Relaxed structures: Pm-3m VRh3(111) on Fm-3m Rh(111)

1 cell of VRh3(111) on 4 of Rh(111), with [1-10] along [10-1]; the film is strained by +0.7% and +0.7% in the plane and −0.2% along its normal. The learned potential PET-MAD placed the film on the substrate, for up to three pairs of terminations. DFT then relaxed up to 6 Å on each side of the interface, with the rest of the substrate held and the rest of the film rigid, and the same atoms of each slab alone.

The interface (42 Rh and 6 V atoms), relaxed in r2SCAN+rVV10:
48
Lattice="5.3662 0 0 -2.6831 4.6473 0 0 0 38.4" pbc="T T F"
Rh 1.344 0.774 7.313
Rh 4.027 0.774 7.313
Rh 0.002 3.098 7.313
Rh 2.685 3.098 7.313
Rh 0.001 1.547 9.452
Rh 2.684 1.547 9.452
Rh -1.341 3.871 9.452
Rh 1.342 3.871 9.452
Rh 0.006 0.005 11.615
Rh 2.689 0.005 11.615
Rh -1.336 2.328 11.615
Rh 1.347 2.328 11.615
Rh 1.352 0.777 13.808
Rh 4.03 0.778 13.809
Rh 0.008 3.1 13.81
Rh 2.692 3.098 13.808
Rh 0.008 1.548 15.989
Rh 2.689 1.552 15.979
Rh -1.341 3.879 15.991
Rh 1.353 3.876 15.989
Rh 0 0.007 18.155
Rh 2.687 0.005 18.199
Rh -1.338 2.328 18.199
Rh 1.343 2.33 18.199
V 2.68 1.557 20.291
Rh -0.001 1.543 20.36
Rh -1.353 3.886 20.354
Rh 1.352 3.887 20.36
V 0.001 0.007 22.428
Rh 2.676 0.017 22.476
Rh 1.343 2.33 22.481
Rh 4.012 2.331 22.476
Rh 1.342 0.784 24.647
Rh 4.025 0.781 24.641
Rh 2.682 3.104 24.646
V -0.003 3.105 24.685
V 2.687 1.558 26.749
Rh -0.002 1.561 26.806
Rh -1.34 3.877 26.807
Rh 1.336 3.878 26.806
Rh 2.684 0.014 28.965
Rh 1.342 2.324 28.964
Rh 4.014 2.331 28.966
V 5.354 0.007 29.096
V 0.006 3.103 30.953
Rh 1.315 0.76 31.11
Rh 4.046 0.78 31.112
Rh 2.667 3.137 31.109

The strained slab of Pm-3m VRh3(111) alone (18 Rh and 6 V atoms), relaxed in r2SCAN+rVV10:
24
Lattice="5.3662 0 0 -2.6831 4.6473 0 0 0 24" pbc="T T F"
Rh 0.006 1.528 6.622
Rh -1.366 3.886 6.623
Rh 1.362 3.902 6.622
V 2.698 1.548 6.781
V -0.002 0.01 8.603
Rh 2.68 0.009 8.761
Rh -1.342 2.326 8.761
Rh 1.344 2.332 8.767
Rh 1.347 0.777 10.92
Rh 4.035 0.774 10.916
Rh 2.692 3.103 10.919
V 0.01 3.099 10.995
V 2.694 1.554 13.023
Rh 0.005 1.557 13.081
Rh -1.333 3.873 13.081
Rh 1.343 3.874 13.081
Rh 2.691 0.011 15.239
Rh 1.349 2.32 15.238
Rh 4.021 2.328 15.24
V 5.361 0.003 15.371
V 0.013 3.099 17.227
Rh 1.322 0.756 17.384
Rh 4.053 0.776 17.386
Rh 2.674 3.133 17.383
